Relaxed structures: Fm-3m MgS(100) on Pbca ZnAs(100)

4 cells of MgS(100) on 1 of ZnAs(100), with [01-1] along [010]; the film is strained by +2.8% and −1.5% in the plane and −0.2% along its normal. The learned potential PET-MAD placed the film on the substrate, for up to three pairs of terminations. DFT then relaxed up to 6 Å on each side of the interface, with the rest of the substrate held and the rest of the film rigid, and the same atoms of each slab alone.

The interface (32 As, 28 Mg, 28 S and 32 Zn atoms), relaxed in r2SCAN+rVV10:
120
Lattice="7.2148 0 0 0 7.5307 0 0 0 53.76" pbc="T T F"
As 6.649 0.799 6.924
As 4.177 4.56 6.92
Zn 0.923 2.309 8.023
Zn 2.693 6.079 8.015
Zn 4.716 1.163 8.334
Zn 6.116 4.926 8.324
As 3.153 3.084 8.596
As 0.464 6.848 8.597
As 6.699 3.058 9.98
As 4.129 6.817 9.979
Zn 0.83 0.99 10.606
Zn 2.783 4.752 10.603
Zn 4.444 2.757 10.936
Zn 6.385 6.522 10.934
As 3.075 0.784 11.57
As 0.539 4.55 11.57
As 6.681 0.765 12.809
As 4.141 4.53 12.809
Zn 0.836 2.761 13.366
Zn 2.771 6.526 13.366
Zn 4.444 1.005 13.807
Zn 6.379 4.77 13.807
As 3.074 3.001 14.364
As 0.534 6.766 14.364
As 6.681 3.001 15.64
As 4.141 6.766 15.64
Zn 0.836 1.005 16.197
Zn 2.771 4.77 16.197
Zn 4.444 2.761 16.637
Zn 6.379 6.526 16.637
As 3.074 0.765 17.194
As 0.534 4.53 17.194
As 6.681 0.765 18.47
As 4.141 4.53 18.47
Zn 0.836 2.761 19.027
Zn 2.771 6.526 19.027
Zn 4.444 1.005 19.468
Zn 6.379 4.77 19.468
As 3.074 3.001 20.024
As 0.534 6.766 20.024
As 6.681 3.001 21.301
As 4.141 6.766 21.301
Zn 0.836 1.005 21.858
Zn 2.771 4.77 21.858
Zn 4.444 2.761 22.298
Zn 6.379 6.526 22.298
As 3.074 0.765 22.855
As 0.534 4.53 22.855
As 6.699 0.743 24.105
As 4.138 4.545 24.096
Zn 2.68 6.481 24.64
Zn 0.775 2.764 24.684
Zn 4.443 0.915 25.098
Zn 6.344 4.766 25.167
As 3.043 3.031 25.63
As 0.488 6.749 25.712
As 6.71 3.027 27.033
As 4.11 6.833 27.12
Zn 2.504 4.958 27.208
Zn 0.963 1.045 27.297
Zn 4.458 2.428 27.629
As 2.97 0.865 28.625
As 0.566 4.564 28.587
Zn 5.924 6.081 28.572
S 5.424 6.231 30.967
Mg 3.591 0.543 31.245
S 5.435 2.441 31.196
S 1.83 2.411 31.348
Mg 0.069 4.239 31.259
S 1.815 6.17 31.292
Mg 0.059 0.571 31.401
Mg 3.586 4.273 31.388
Mg 5.433 2.422 33.797
Mg 1.825 6.18 33.825
S 0.001 0.52 33.887
S 3.659 0.514 33.857
Mg 1.832 2.415 33.857
S 3.656 4.322 33.881
S 7.212 4.319 33.863
Mg 5.439 6.186 33.904
Mg 0.025 0.536 36.455
Mg 3.632 0.536 36.455
S 1.828 2.418 36.455
S 5.436 2.418 36.455
Mg 0.025 4.301 36.455
Mg 3.632 4.301 36.455
S 1.828 6.184 36.455
S 5.436 6.184 36.455
S 0.025 0.536 39.041
S 3.632 0.536 39.041
Mg 1.828 2.418 39.041
Mg 5.436 2.418 39.041
S 0.025 4.301 39.041
S 3.632 4.301 39.041
Mg 1.828 6.184 39.041
Mg 5.436 6.184 39.041
Mg 0.025 0.536 41.626
Mg 3.632 0.536 41.626
S 1.828 2.418 41.626
S 5.436 2.418 41.626
Mg 0.025 4.301 41.626
Mg 3.632 4.301 41.626
S 1.828 6.184 41.626
S 5.436 6.184 41.626
S 0.024 0.532 44.18
S 3.631 0.532 44.18
S 0.024 4.298 44.18
S 3.631 4.298 44.18
Mg 1.828 2.418 44.258
Mg 5.436 2.418 44.258
Mg 1.828 6.183 44.258
Mg 5.436 6.183 44.258
Mg 0.021 0.535 46.679
Mg 3.629 0.535 46.679
Mg 0.021 4.301 46.679
Mg 3.629 4.301 46.679
S 1.827 2.414 46.86
S 5.434 2.414 46.86
S 1.827 6.18 46.86
S 5.434 6.18 46.86

The strained slab of Fm-3m MgS(100) alone (28 Mg and 28 S atoms), relaxed in r2SCAN+rVV10:
56
Lattice="7.2148 0 0 0 7.5307 0 0 0 28.8" pbc="T T F"
S 1.827 2.416 6.564
S 5.434 2.416 6.564
S 1.827 6.181 6.564
S 5.434 6.181 6.564
Mg 0.023 0.533 6.75
Mg 3.63 0.533 6.75
Mg 0.023 4.299 6.75
Mg 3.63 4.299 6.75
S 0.024 0.533 9.247
S 3.631 0.533 9.247
Mg 1.827 2.416 9.182
Mg 5.434 2.416 9.182
S 0.024 4.299 9.247
S 3.631 4.299 9.247
Mg 1.827 6.181 9.182
Mg 5.434 6.181 9.182
Mg 0.024 0.534 11.815
Mg 3.631 0.534 11.815
S 1.828 2.417 11.815
S 5.435 2.417 11.815
Mg 0.024 4.3 11.815
Mg 3.631 4.3 11.815
S 1.828 6.182 11.815
S 5.435 6.182 11.815
S 0.024 0.534 14.4
S 3.631 0.534 14.4
Mg 1.828 2.417 14.4
Mg 5.435 2.417 14.4
S 0.024 4.3 14.4
S 3.631 4.3 14.4
Mg 1.828 6.182 14.4
Mg 5.435 6.182 14.4
Mg 0.024 0.534 16.985
Mg 3.631 0.534 16.985
S 1.828 2.417 16.985
S 5.435 2.417 16.985
Mg 0.024 4.3 16.985
Mg 3.631 4.3 16.985
S 1.828 6.182 16.985
S 5.435 6.182 16.985
S 0.023 0.531 19.539
S 3.63 0.531 19.539
S 0.023 4.296 19.539
S 3.63 4.296 19.539
Mg 1.828 2.416 19.617
Mg 5.435 2.416 19.617
Mg 1.828 6.182 19.617
Mg 5.435 6.182 19.617
Mg 0.021 0.534 22.038
Mg 3.628 0.534 22.038
Mg 0.021 4.299 22.038
Mg 3.628 4.299 22.038
S 1.826 2.413 22.22
S 5.434 2.413 22.22
S 1.826 6.178 22.22
S 5.434 6.178 22.22
